Relaxed structures from a DFT study of these cases:
- tricarbonyl(2,3-dimethylbutadiene)ruthenium adsorbed on a full inhibitor layer of bis(dimethylamino)dimethylsilane (bound by SiMe2(NMe2)2 → SiC4H12N* + C2H6N*; 1.1 per nm²) on bare TiN(100)
- the reaction [C2H6N]* + Ru(dmbd)(CO)3 → [C2H6N]Ru(dmbd)(CO)2* + CO (Ru(dmbd)(CO)3 = tricarbonyl(2,3-dimethylbutadiene)ruthenium) at a full inhibitor layer of bis(dimethylamino)dimethylsilane (bound by SiMe2(NMe2)2 → SiC4H12N* + C2H6N*; 1.1 per nm²) on bare TiN(100)
- tricarbonyl(2,3-dimethylbutadiene)ruthenium adsorbed on a full inhibitor layer of bis(dimethylamino)dimethylsilane (bound by SiMe2(NMe2)2 → SiC4H12N* + C2H6N*; 1.1 per nm²), less one molecule per cell, on bare TiN(100)
- the reaction [C2H6N]* + Ru(dmbd)(CO)3 → [C2H6N]Ru(dmbd)(CO)2* + CO (Ru(dmbd)(CO)3 = tricarbonyl(2,3-dimethylbutadiene)ruthenium) at a full inhibitor layer of bis(dimethylamino)dimethylsilane (bound by SiMe2(NMe2)2 → SiC4H12N* + C2H6N*; 1.1 per nm²), less one molecule per cell, on bare TiN(100)

They can include metastable forms and reference structures, such as a clean host or a free molecule. Learned potentials proposed many of the starting structures, and made any amorphous part.

A slab (C21H46N84O3RuSi2Ti80), relaxed in r2SCAN+rVV10 with the first 80 atoms held:
237
Lattice="13.3585 0 0 0 13.3585 0 0 0 27.5" pbc="T T F"
N 0 0 6
N 6.679 0 6
Ti 4.676 0.668 6
Ti 11.355 0.668 6
N 2.672 1.336 6
N 9.351 1.336 6
Ti 0.668 2.004 6
Ti 7.347 2.004 6
N 5.343 2.672 6
N 12.023 2.672 6
Ti 3.34 3.34 6
Ti 10.019 3.34 6
N 1.336 4.008 6
N 8.015 4.008 6
Ti 6.011 4.676 6
Ti 12.691 4.676 6
N 4.008 5.343 6
N 10.687 5.343 6
Ti 2.004 6.011 6
Ti 8.683 6.011 6
N 0 6.679 6
N 6.679 6.679 6
Ti 4.676 7.347 6
Ti 11.355 7.347 6
N 2.672 8.015 6
N 9.351 8.015 6
Ti 0.668 8.683 6
Ti 7.347 8.683 6
N 5.343 9.351 6
N 12.023 9.351 6
Ti 3.34 10.019 6
Ti 10.019 10.019 6
N 1.336 10.687 6
N 8.015 10.687 6
Ti 6.011 11.355 6
Ti 12.691 11.355 6
N 4.008 12.023 6
N 10.687 12.023 6
Ti 2.004 12.691 6
Ti 8.683 12.691 6
Ti 0 0 8.112
Ti 6.679 0 8.112
N 4.676 0.668 8.112
N 11.355 0.668 8.112
Ti 2.672 1.336 8.112
Ti 9.351 1.336 8.112
N 0.668 2.004 8.112
N 7.347 2.004 8.112
Ti 5.343 2.672 8.112
Ti 12.023 2.672 8.112
N 3.34 3.34 8.112
N 10.019 3.34 8.112
Ti 1.336 4.008 8.112
Ti 8.015 4.008 8.112
N 6.011 4.676 8.112
N 12.691 4.676 8.112
Ti 4.008 5.343 8.112
Ti 10.687 5.343 8.112
N 2.004 6.011 8.112
N 8.683 6.011 8.112
Ti 0 6.679 8.112
Ti 6.679 6.679 8.112
N 4.676 7.347 8.112
N 11.355 7.347 8.112
Ti 2.672 8.015 8.112
Ti 9.351 8.015 8.112
N 0.668 8.683 8.112
N 7.347 8.683 8.112
Ti 5.343 9.351 8.112
Ti 12.023 9.351 8.112
N 3.34 10.019 8.112
N 10.019 10.019 8.112
Ti 1.336 10.687 8.112
Ti 8.015 10.687 8.112
N 6.011 11.355 8.112
N 12.691 11.355 8.112
Ti 4.008 12.023 8.112
Ti 10.687 12.023 8.112
N 2.004 12.691 8.112
N 8.683 12.691 8.112
Ti 4.678 0.663 10.153
Ti 11.374 0.66 10.19
N 9.354 1.342 10.215
Ti 0.681 1.975 10.244
Ti 7.324 1.989 10.218
N 12.028 2.673 10.231
Ti 3.34 3.304 10.228
Ti 10.023 3.365 10.226
N 1.333 4.001 10.24
N 8.01 4.008 10.23
Ti 6.002 4.668 10.217
Ti 12.67 4.691 10.24
N 4.005 5.343 10.239
N 10.688 5.348 10.245
Ti 2.001 6.014 10.223
Ti 8.711 6.015 10.223
N 0.003 6.682 10.234
N 6.679 6.676 10.233
Ti 11.359 7.333 10.213
Ti 4.68 7.378 10.196
N 2.674 8.021 10.232
N 9.346 8.019 10.234
Ti 0.667 8.689 10.224
Ti 7.316 8.694 10.217
N 12.027 9.353 10.232
Ti 3.369 10.025 10.237
Ti 10.028 10.013 10.215
N 8.015 10.686 10.229
Ti 6 11.356 10.233
Ti 12.71 11.372 10.226
N 10.685 12.023 10.216
Ti 8.663 12.696 10.213
N 6.668 13.356 10.234
N 0.003 -0.001 10.272
N 2.682 1.324 10.269
N 5.337 2.661 10.251
N 5.343 9.357 10.257
N 1.349 10.692 10.251
N 4.006 12.034 10.264
Ti 1.999 12.705 10.269
Ti 9.363 1.371 12.188
Ti 12.045 2.672 12.223
Ti 1.342 4.007 12.222
Ti 8.004 4.008 12.211
Ti 3.985 5.344 12.222
Ti 0.104 6.648 12.239
Ti 6.669 6.651 12.215
Ti 2.691 8.037 12.222
Ti 9.273 8.058 12.213
Ti 12.05 9.439 12.208
Ti 8.018 10.686 12.212
Ti 10.652 12.022 12.214
N 11.331 0.673 12.261
Ti 2.582 1.364 12.333
N 7.35 2.014 12.347
Ti 5.355 2.743 12.253
Ti 10.632 5.241 12.326
N 4.672 7.32 12.315
Ti 1.336 10.687 12.288
N 6.024 11.362 12.345
Ti 3.998 11.948 12.274
N 8.709 12.696 12.346
Ti 6.813 13.348 12.3
N 0.648 2.008 12.383
N 3.34 3.342 12.382
N 10.014 3.326 12.399
N 6.003 4.671 12.397
N 12.695 4.683 12.394
N 2.018 6.017 12.391
N 8.674 6.021 12.359
N 0.667 8.679 12.354
N 7.354 8.675 12.373
N 3.353 10.024 12.364
N 10.019 10.018 12.379
N 12.677 11.35 12.364
N 2.006 12.692 12.408
Ti 13.291 13.335 12.393
Ti 5.379 9.324 12.525
N 11.361 7.39 12.683
N 4.723 0.676 12.881
H 10.535 12.733 14.315
H 11.16 1.649 14.372
Si 11.425 7.153 14.391
N 5.307 9.113 14.517
N 6.911 0.022 14.606
Si 5.15 0.458 14.557
H 0.531 6.407 14.623
H 3.211 9.029 14.632
O 1.301 10.541 14.624
O 2.361 1.504 14.654
N 10.646 5.571 14.697
H 11.741 11.458 14.725
N 12.494 0.062 14.776
H 8.875 0.752 14.792
H 7.624 2.008 14.786
H 8.684 6.365 14.838
H 6.622 11.289 14.781
H 4.549 11.381 14.791
H 8.316 11.837 14.848
H 12.413 4.445 14.941
H 7.368 9.088 14.904
H 12.774 2.128 14.982
H 4.719 2.899 15.034
C 11.41 12.471 14.955
C 7.86 1.005 15.131
C 11.978 1.383 15.065
H 8.815 4.633 15.148
C 13.169 7.09 15.094
H 0.254 8.088 15.079
C 4.097 8.647 15.148
H 9.501 8.659 15.053
C 7.285 12.067 15.149
H 4.044 7.539 15.17
C 1.737 0.793 15.343
C 9.307 5.603 15.3
C 6.433 8.707 15.317
H 11.06 9.423 15.307
C 1.055 11.471 15.293
C 4.348 12.321 15.325
H 10.909 3.611 15.362
C 11.438 4.564 15.409
H 6.526 7.601 15.377
C 10.528 8.469 15.378
H 3.276 12.429 15.456
C 4.978 2.008 15.616
H 10.991 12.473 15.97
H 11.55 1.471 16.075
H 13.105 6.763 16.138
H 7.878 0.994 16.23
H 5.883 2.227 16.183
H 4.022 8.988 16.194
H 7.254 12.064 16.248
H 4.167 1.871 16.333
H 4.767 12.173 16.327
Ru 0.694 12.968 16.291
H 9.362 5.787 16.381
H 10.494 8.184 16.435
H 6.345 9.063 16.357
H 11.573 4.824 16.468
H 12.71 1.783 17.795
C 0.062 0.977 17.946
H 2.496 11.467 17.92
H 10.825 0.289 17.967
H 12.395 10.298 18.017
C 1.808 12.298 18.036
H 0.745 9.847 18.078
H 11.021 11.896 18.144
C 12.87 13.04 18.226
C 0.424 11.952 18.263
H 0.979 1.293 18.43
C 13.355 10.53 18.481
C 11.4 12.865 18.466
H 2.236 13.14 18.571
H 11.203 12.954 19.539
H 13.264 10.323 19.553
C 0.356 12.959 21.291
O 1.327 0.167 21.365

A slab (C20H46N84O2RuSi2Ti80), relaxed in r2SCAN+rVV10 with the first 80 atoms held:
235
Lattice="13.3585 0 0 0 13.3585 0 0 0 27.5" pbc="T T F"
N 0 0 6
N 6.679 0 6
Ti 4.676 0.668 6
Ti 11.355 0.668 6
N 2.672 1.336 6
N 9.351 1.336 6
Ti 0.668 2.004 6
Ti 7.347 2.004 6
N 5.343 2.672 6
N 12.023 2.672 6
Ti 3.34 3.34 6
Ti 10.019 3.34 6
N 1.336 4.008 6
N 8.015 4.008 6
Ti 6.011 4.676 6
Ti 12.691 4.676 6
N 4.008 5.343 6
N 10.687 5.343 6
Ti 2.004 6.011 6
Ti 8.683 6.011 6
N 0 6.679 6
N 6.679 6.679 6
Ti 4.676 7.347 6
Ti 11.355 7.347 6
N 2.672 8.015 6
N 9.351 8.015 6
Ti 0.668 8.683 6
Ti 7.347 8.683 6
N 5.343 9.351 6
N 12.023 9.351 6
Ti 3.34 10.019 6
Ti 10.019 10.019 6
N 1.336 10.687 6
N 8.015 10.687 6
Ti 6.011 11.355 6
Ti 12.691 11.355 6
N 4.008 12.023 6
N 10.687 12.023 6
Ti 2.004 12.691 6
Ti 8.683 12.691 6
Ti 0 0 8.112
Ti 6.679 0 8.112
N 4.676 0.668 8.112
N 11.355 0.668 8.112
Ti 2.672 1.336 8.112
Ti 9.351 1.336 8.112
N 0.668 2.004 8.112
N 7.347 2.004 8.112
Ti 5.343 2.672 8.112
Ti 12.023 2.672 8.112
N 3.34 3.34 8.112
N 10.019 3.34 8.112
Ti 1.336 4.008 8.112
Ti 8.015 4.008 8.112
N 6.011 4.676 8.112
N 12.691 4.676 8.112
Ti 4.008 5.343 8.112
Ti 10.687 5.343 8.112
N 2.004 6.011 8.112
N 8.683 6.011 8.112
Ti 0 6.679 8.112
Ti 6.679 6.679 8.112
N 4.676 7.347 8.112
N 11.355 7.347 8.112
Ti 2.672 8.015 8.112
Ti 9.351 8.015 8.112
N 0.668 8.683 8.112
N 7.347 8.683 8.112
Ti 5.343 9.351 8.112
Ti 12.023 9.351 8.112
N 3.34 10.019 8.112
N 10.019 10.019 8.112
Ti 1.336 10.687 8.112
Ti 8.015 10.687 8.112
N 6.011 11.355 8.112
N 12.691 11.355 8.112
Ti 4.008 12.023 8.112
Ti 10.687 12.023 8.112
N 2.004 12.691 8.112
N 8.683 12.691 8.112
Ti 4.678 0.663 10.161
Ti 11.374 0.66 10.19
N 9.354 1.342 10.215
Ti 0.681 1.976 10.243
Ti 7.325 1.989 10.218
N 12.027 2.673 10.231
Ti 3.34 3.305 10.227
Ti 10.023 3.365 10.226
N 1.333 4.001 10.24
N 8.01 4.008 10.229
Ti 6.002 4.668 10.217
Ti 12.67 4.691 10.239
N 4.005 5.344 10.239
N 10.688 5.348 10.245
Ti 2.001 6.014 10.223
Ti 8.711 6.015 10.223
N 0.003 6.682 10.233
N 6.679 6.676 10.233
Ti 11.359 7.333 10.214
Ti 4.68 7.378 10.196
N 2.674 8.021 10.232
N 9.346 8.019 10.234
Ti 0.667 8.689 10.224
Ti 7.316 8.694 10.217
N 12.027 9.353 10.232
Ti 3.369 10.025 10.237
Ti 10.028 10.013 10.214
N 8.015 10.686 10.229
Ti 6 11.356 10.232
Ti 12.71 11.372 10.226
N 10.685 12.023 10.215
Ti 8.663 12.696 10.213
N 6.669 13.356 10.233
N 0.003 -0.001 10.272
N 2.681 1.324 10.268
N 5.337 2.662 10.25
N 5.343 9.357 10.256
N 1.349 10.692 10.251
N 4.006 12.033 10.263
Ti 1.999 12.705 10.269
Ti 9.364 1.372 12.188
Ti 12.045 2.673 12.223
Ti 1.341 4.007 12.222
Ti 8.004 4.008 12.211
Ti 3.985 5.345 12.222
Ti 0.104 6.649 12.239
Ti 6.669 6.651 12.215
Ti 2.691 8.037 12.222
Ti 9.273 8.058 12.213
Ti 12.05 9.439 12.208
Ti 8.019 10.686 12.212
Ti 10.652 12.022 12.214
N 11.332 0.674 12.261
Ti 2.58 1.364 12.332
N 7.35 2.014 12.347
Ti 5.355 2.744 12.251
Ti 10.632 5.242 12.326
N 4.672 7.321 12.316
Ti 1.335 10.687 12.288
N 6.024 11.362 12.344
Ti 3.997 11.946 12.274
N 8.71 12.695 12.347
Ti 6.815 13.347 12.298
N 0.648 2.009 12.382
N 3.339 3.342 12.382
N 10.014 3.327 12.399
N 6.003 4.672 12.397
N 12.695 4.683 12.394
N 2.018 6.017 12.391
N 8.674 6.021 12.359
N 0.667 8.678 12.353
N 7.354 8.675 12.372
N 3.352 10.023 12.365
N 10.02 10.018 12.379
N 12.677 11.35 12.364
N 2.006 12.692 12.407
Ti 13.291 13.335 12.393
Ti 5.379 9.323 12.523
N 11.361 7.39 12.682
N 4.724 0.676 12.865
H 10.533 12.738 14.314
H 11.157 1.65 14.374
Si 11.428 7.153 14.39
Si 5.145 0.457 14.544
N 5.309 9.116 14.517
N 6.904 0.02 14.606
H 0.533 6.402 14.619
H 3.213 9.056 14.64
O 1.289 10.54 14.622
O 2.358 1.5 14.652
N 10.646 5.573 14.697
H 11.736 11.461 14.726
N 12.491 0.063 14.779
H 8.87 0.742 14.802
H 7.626 2.004 14.78
H 8.686 6.372 14.837
H 6.618 11.285 14.779
H 4.561 11.378 14.774
H 12.41 4.443 14.942
H 7.37 9.071 14.903
H 8.31 11.837 14.859
H 12.773 2.129 14.981
H 4.632 2.88 15.02
C 11.406 12.474 14.956
C 7.855 1.002 15.133
C 11.977 1.385 15.067
H 8.812 4.641 15.148
C 13.173 7.086 15.092
H 0.259 8.083 15.078
C 4.095 8.658 15.149
H 9.512 8.667 15.056
H 4.028 7.551 15.16
C 7.276 12.065 15.152
C 1.735 0.791 15.344
C 9.307 5.609 15.3
C 6.433 8.69 15.31
H 11.074 9.423 15.309
C 1.045 11.469 15.294
C 4.334 12.318 15.296
H 10.905 3.612 15.362
C 11.435 4.564 15.41
H 6.519 7.582 15.353
C 10.538 8.472 15.379
H 3.258 12.417 15.389
C 4.964 2.01 15.597
H 10.984 12.476 15.971
H 11.549 1.476 16.077
H 5.884 2.278 16.115
H 13.108 6.756 16.134
H 7.865 0.996 16.232
H 4.029 8.99 16.199
H 7.236 12.062 16.251
H 4.717 12.176 16.313
Ru 0.691 12.966 16.293
H 4.196 1.844 16.356
H 9.363 5.794 16.381
H 10.504 8.186 16.436
H 6.347 9.03 16.356
H 11.57 4.824 16.469
H 12.708 1.779 17.8
C 0.063 0.976 17.948
H 2.505 11.471 17.915
H 10.833 0.286 17.969
C 1.815 12.301 18.035
H 0.746 9.85 18.051
H 12.396 10.3 18.056
H 11.024 11.894 18.149
C 12.876 13.037 18.23
C 0.434 11.953 18.266
H 0.981 1.294 18.428
C 0.012 10.53 18.487
C 11.406 12.863 18.47
H 2.243 13.145 18.566
H 11.205 12.958 19.542
H 13.322 10.312 19.559

A slab (C15H28N82O3RuSiTi80), relaxed in r2SCAN+rVV10 with the first 80 atoms held:
210
Lattice="13.3585 0 0 0 13.3585 0 0 0 27.5" pbc="T T F"
N 0 0 6
N 6.679 0 6
Ti 4.676 0.668 6
Ti 11.355 0.668 6
N 2.672 1.336 6
N 9.351 1.336 6
Ti 0.668 2.004 6
Ti 7.347 2.004 6
N 5.343 2.672 6
N 12.023 2.672 6
Ti 3.34 3.34 6
Ti 10.019 3.34 6
N 1.336 4.008 6
N 8.015 4.008 6
Ti 6.011 4.676 6
Ti 12.691 4.676 6
N 4.008 5.343 6
N 10.687 5.343 6
Ti 2.004 6.011 6
Ti 8.683 6.011 6
N 0 6.679 6
N 6.679 6.679 6
Ti 4.676 7.347 6
Ti 11.355 7.347 6
N 2.672 8.015 6
N 9.351 8.015 6
Ti 0.668 8.683 6
Ti 7.347 8.683 6
N 5.343 9.351 6
N 12.023 9.351 6
Ti 3.34 10.019 6
Ti 10.019 10.019 6
N 1.336 10.687 6
N 8.015 10.687 6
Ti 6.011 11.355 6
Ti 12.691 11.355 6
N 4.008 12.023 6
N 10.687 12.023 6
Ti 2.004 12.691 6
Ti 8.683 12.691 6
Ti 0 0 8.112
Ti 6.679 0 8.112
N 4.676 0.668 8.112
N 11.355 0.668 8.112
Ti 2.672 1.336 8.112
Ti 9.351 1.336 8.112
N 0.668 2.004 8.112
N 7.347 2.004 8.112
Ti 5.343 2.672 8.112
Ti 12.023 2.672 8.112
N 3.34 3.34 8.112
N 10.019 3.34 8.112
Ti 1.336 4.008 8.112
Ti 8.015 4.008 8.112
N 6.011 4.676 8.112
N 12.691 4.676 8.112
Ti 4.008 5.343 8.112
Ti 10.687 5.343 8.112
N 2.004 6.011 8.112
N 8.683 6.011 8.112
Ti 0 6.679 8.112
Ti 6.679 6.679 8.112
N 4.676 7.347 8.112
N 11.355 7.347 8.112
Ti 2.672 8.015 8.112
Ti 9.351 8.015 8.112
N 0.668 8.683 8.112
N 7.347 8.683 8.112
Ti 5.343 9.351 8.112
Ti 12.023 9.351 8.112
N 3.34 10.019 8.112
N 10.019 10.019 8.112
Ti 1.336 10.687 8.112
Ti 8.015 10.687 8.112
N 6.011 11.355 8.112
N 12.691 11.355 8.112
Ti 4.008 12.023 8.112
Ti 10.687 12.023 8.112
N 2.004 12.691 8.112
N 8.683 12.691 8.112
Ti 11.39 0.648 10.233
Ti 4.698 0.66 10.224
N 2.673 1.33 10.249
N 9.36 1.335 10.234
Ti 0.65 1.979 10.213
Ti 7.331 1.996 10.226
N 5.342 2.669 10.234
N 12.024 2.665 10.246
Ti 3.348 3.336 10.22
Ti 10.043 3.333 10.225
N 1.337 4.006 10.235
N 8.022 4.006 10.235
Ti 6.004 4.671 10.225
Ti 12.685 4.662 10.218
N 10.689 5.341 10.237
N 4.007 5.356 10.236
Ti 2.006 6.022 10.213
Ti 8.688 6.014 10.211
N 0.004 6.682 10.237
N 6.679 6.678 10.235
Ti 11.36 7.336 10.217
Ti 4.682 7.376 10.208
N 2.669 8.022 10.235
N 9.344 8.015 10.237
Ti 0.669 8.708 10.226
Ti 7.312 8.693 10.216
N 12.023 9.356 10.24
Ti 3.364 10.018 10.237
Ti 10.023 10.015 10.216
N 1.339 10.687 10.245
N 8.016 10.682 10.233
Ti 6.005 11.346 10.233
Ti 12.695 11.383 10.236
N 4.001 12.027 10.248
N 10.682 12.02 10.243
Ti 1.971 12.687 10.248
Ti 8.669 12.697 10.228
N 6.681 13.351 10.235
N 0 -0.001 10.285
N 5.341 9.353 10.258
Ti 2.607 1.367 12.224
Ti 9.37 1.359 12.217
Ti 5.364 2.771 12.233
Ti 1.342 4.033 12.219
Ti 8.036 4.013 12.219
Ti 10.684 5.342 12.232
Ti 3.99 5.354 12.221
Ti 0.004 6.678 12.226
Ti 6.679 6.664 12.225
Ti 2.673 8.023 12.23
Ti 9.354 8.006 12.22
Ti 12.018 9.336 12.226
Ti 8.007 10.662 12.218
Ti 3.985 11.93 12.243
N 11.294 0.644 12.305
N 0.723 2.044 12.3
Ti 12.034 2.703 12.336
N 4.669 7.325 12.327
Ti 1.304 10.688 12.296
N 12.666 11.328 12.342
N 6.013 11.355 12.346
Ti 10.647 11.993 12.273
Ti 6.802 13.344 12.304
N 7.351 2.017 12.358
N 3.341 3.348 12.382
N 10.018 3.345 12.388
N 6.015 4.686 12.399
N 12.697 4.687 12.376
N 2.003 6.021 12.383
N 8.687 6.011 12.384
N 11.353 7.343 12.382
N 0.657 8.673 12.369
N 7.352 8.671 12.358
N 3.34 10.016 12.361
N 10.01 9.993 12.364
N 2.021 12.705 12.367
N 8.69 12.682 12.365
Ti 13.323 0.039 12.574
Ti 5.361 9.321 12.55
N 4.676 0.679 12.685
C 12.739 1.142 14.299
Si 4.97 0.57 14.397
O 12.274 2.277 14.422
N 5.294 9.142 14.526
N 6.675 0.061 14.625
O 1.249 10.759 14.558
H 3.196 9.08 14.673
O 10.471 11.899 14.681
H 7.479 2.012 14.834
H 5.346 3.048 14.821
H 6.217 11.354 14.843
H 3.963 11.632 14.77
H 7.363 9.15 14.907
C 0.682 11.737 14.907
H 8.644 0.689 15.018
H 7.935 11.784 15.017
C 7.617 1.011 15.232
C 4.748 2.228 15.242
H 3.704 2.545 15.195
H 4.021 7.579 15.186
C 4.085 8.685 15.172
C 6.908 12.098 15.233
C 11.415 12.359 15.2
C 3.901 12.638 15.21
H 2.854 12.945 15.2
C 6.434 8.761 15.326
H 6.543 7.66 15.395
Ru 13.046 13.06 15.751
H 1.647 1.851 16.122
H 4.033 9.017 16.22
H 7.5 1.036 16.324
H 5.034 2.15 16.296
H 6.8 12.146 16.326
H 4.209 12.512 16.254
H 6.342 9.129 16.36
H 13.234 3.333 16.608
C 1.21 1.037 16.691
H 11.652 2.701 17.032
H 1.933 0.409 17.2
C 13.295 1.307 17.298
C 12.706 2.686 17.305
C 13.286 12.284 17.816
C 12.624 0.194 17.88
H 10.633 1.048 17.965
H 0.989 12.209 18.019
H 12.71 11.417 18.119
H 12.805 3.115 18.308
C 11.256 0.32 18.483
H 10.746 12.714 18.472
H 11.339 0.635 19.528

A slab (C15H28N82O3RuSiTi80), relaxed in r2SCAN+rVV10 with the first 80 atoms held:
210
Lattice="13.3585 0 0 0 13.3585 0 0 0 27.5" pbc="T T F"
N 0 0 6
N 6.679 0 6
Ti 4.676 0.668 6
Ti 11.355 0.668 6
N 2.672 1.336 6
N 9.351 1.336 6
Ti 0.668 2.004 6
Ti 7.347 2.004 6
N 5.343 2.672 6
N 12.023 2.672 6
Ti 3.34 3.34 6
Ti 10.019 3.34 6
N 1.336 4.008 6
N 8.015 4.008 6
Ti 6.011 4.676 6
Ti 12.691 4.676 6
N 4.008 5.343 6
N 10.687 5.343 6
Ti 2.004 6.011 6
Ti 8.683 6.011 6
N 0 6.679 6
N 6.679 6.679 6
Ti 4.676 7.347 6
Ti 11.355 7.347 6
N 2.672 8.015 6
N 9.351 8.015 6
Ti 0.668 8.683 6
Ti 7.347 8.683 6
N 5.343 9.351 6
N 12.023 9.351 6
Ti 3.34 10.019 6
Ti 10.019 10.019 6
N 1.336 10.687 6
N 8.015 10.687 6
Ti 6.011 11.355 6
Ti 12.691 11.355 6
N 4.008 12.023 6
N 10.687 12.023 6
Ti 2.004 12.691 6
Ti 8.683 12.691 6
Ti 0 0 8.112
Ti 6.679 0 8.112
N 4.676 0.668 8.112
N 11.355 0.668 8.112
Ti 2.672 1.336 8.112
Ti 9.351 1.336 8.112
N 0.668 2.004 8.112
N 7.347 2.004 8.112
Ti 5.343 2.672 8.112
Ti 12.023 2.672 8.112
N 3.34 3.34 8.112
N 10.019 3.34 8.112
Ti 1.336 4.008 8.112
Ti 8.015 4.008 8.112
N 6.011 4.676 8.112
N 12.691 4.676 8.112
Ti 4.008 5.343 8.112
Ti 10.687 5.343 8.112
N 2.004 6.011 8.112
N 8.683 6.011 8.112
Ti 0 6.679 8.112
Ti 6.679 6.679 8.112
N 4.676 7.347 8.112
N 11.355 7.347 8.112
Ti 2.672 8.015 8.112
Ti 9.351 8.015 8.112
N 0.668 8.683 8.112
N 7.347 8.683 8.112
Ti 5.343 9.351 8.112
Ti 12.023 9.351 8.112
N 3.34 10.019 8.112
N 10.019 10.019 8.112
Ti 1.336 10.687 8.112
Ti 8.015 10.687 8.112
N 6.011 11.355 8.112
N 12.691 11.355 8.112
Ti 4.008 12.023 8.112
Ti 10.687 12.023 8.112
N 2.004 12.691 8.112
N 8.683 12.691 8.112
Ti 4.692 0.668 10.206
Ti 11.36 0.65 10.214
N 2.678 1.33 10.244
N 9.356 1.335 10.23
Ti 0.673 2.003 10.224
Ti 7.333 1.988 10.228
N 5.343 2.667 10.231
N 12.025 2.673 10.237
Ti 3.346 3.328 10.224
Ti 10.021 3.335 10.209
N 1.337 4.011 10.237
N 8.019 4.011 10.23
Ti 6.007 4.664 10.225
Ti 12.694 4.697 10.218
N 10.689 5.349 10.237
N 4.005 5.354 10.236
Ti 1.994 6.02 10.217
Ti 8.693 6.033 10.213
N 0.001 6.687 10.243
N 6.68 6.678 10.234
Ti 4.687 7.379 10.205
Ti 11.365 7.366 10.238
N 2.664 8.02 10.235
Ti 0.64 8.695 10.244
Ti 7.323 8.693 10.221
Ti 3.362 10.014 10.232
Ti 10.042 9.998 10.237
N 8.021 10.683 10.237
Ti 5.999 11.347 10.232
Ti 12.68 11.339 10.236
N 4.007 12.026 10.246
N 10.683 12.016 10.236
Ti 2.003 12.683 10.237
Ti 8.676 12.693 10.228
N 6.679 13.349 10.24
N -0.001 13.351 10.239
N 9.346 8.018 10.255
N 5.345 9.354 10.256
N 12.021 9.353 10.273
N 1.335 10.683 10.265
Ti 2.596 1.365 12.235
Ti 9.375 1.358 12.218
Ti 12.036 2.675 12.226
Ti 5.364 2.771 12.242
Ti 1.339 4.023 12.228
Ti 8.035 4.011 12.212
Ti 3.988 5.349 12.217
Ti 10.687 5.336 12.224
Ti 6.673 6.662 12.221
Ti 2.677 8.022 12.226
Ti 8.013 10.664 12.218
Ti 3.991 11.943 12.236
Ti 13.348 13.349 12.241
N 8.68 5.992 12.347
Ti 0.014 6.67 12.312
N 4.667 7.325 12.315
N 11.341 7.327 12.322
Ti 9.334 7.983 12.333
N 0.678 8.691 12.341
N 7.338 8.674 12.344
N 9.988 10.006 12.324
Ti 1.312 10.699 12.315
N 12.692 11.366 12.35
Ti 10.668 12.041 12.298
Ti 6.807 13.346 12.311
N 11.36 0.682 12.365
N 0.671 2.007 12.396
N 7.355 2.016 12.353
N 3.336 3.345 12.384
N 10.027 3.342 12.381
N 6.013 4.686 12.392
N 12.69 4.67 12.369
N 2.014 6.014 12.364
Ti 12.008 9.359 12.406
N 3.344 10.021 12.358
N 6.015 11.355 12.351
N 2.016 12.699 12.375
N 8.693 12.691 12.356
Ti 5.36 9.325 12.571
N 4.665 0.674 12.75
Si 5.058 0.742 14.443
O 13.348 6.875 14.494
N 5.278 9.11 14.525
O 10.539 11.953 14.49
N 6.734 0.125 14.618
H 5.574 3.277 14.594
O 9.281 7.787 14.563
H 3.22 8.69 14.57
H 2.216 11.225 14.565
H 1.04 13.171 14.605
H 7.666 2.021 14.798
C 12.804 7.878 14.843
C 10.955 10.882 14.834
H 6.173 11.448 14.844
H 7.327 9.37 14.944
H 8.748 0.618 14.966
H 7.907 11.789 15.027
H 12.647 13.09 14.95
C 5.008 2.495 15.12
C 4.132 8.491 15.142
C 1.413 10.705 15.072
C 7.751 1.014 15.199
H 3.972 2.838 15.18
H 4.252 7.395 15.227
C 10.187 8.243 15.203
C 6.896 12.156 15.238
H 1.531 9.647 15.257
H 4.016 11.986 15.286
C 0.29 12.879 15.344
C 6.434 8.923 15.376
Ru 11.689 9.272 15.396
H 2.946 0.01 15.533
H 6.66 7.854 15.53
C 3.989 13.049 15.542
C 0.429 11.419 15.679
H 5.417 2.479 16.135
H 0.409 0.162 16.222
H 3.95 8.88 16.156
H 7.662 1.053 16.292
H 6.789 12.212 16.329
H 6.273 9.362 16.373
H 4.349 13.128 16.573
C 12.826 10.891 16.662
H 11.47 12.62 16.757
H 0.445 9.01 17.118
C 12.91 9.607 17.243
C 11.96 11.892 17.402
H 11.186 11.366 17.959
H 12.575 12.447 18.119
H 12.367 9.441 18.165
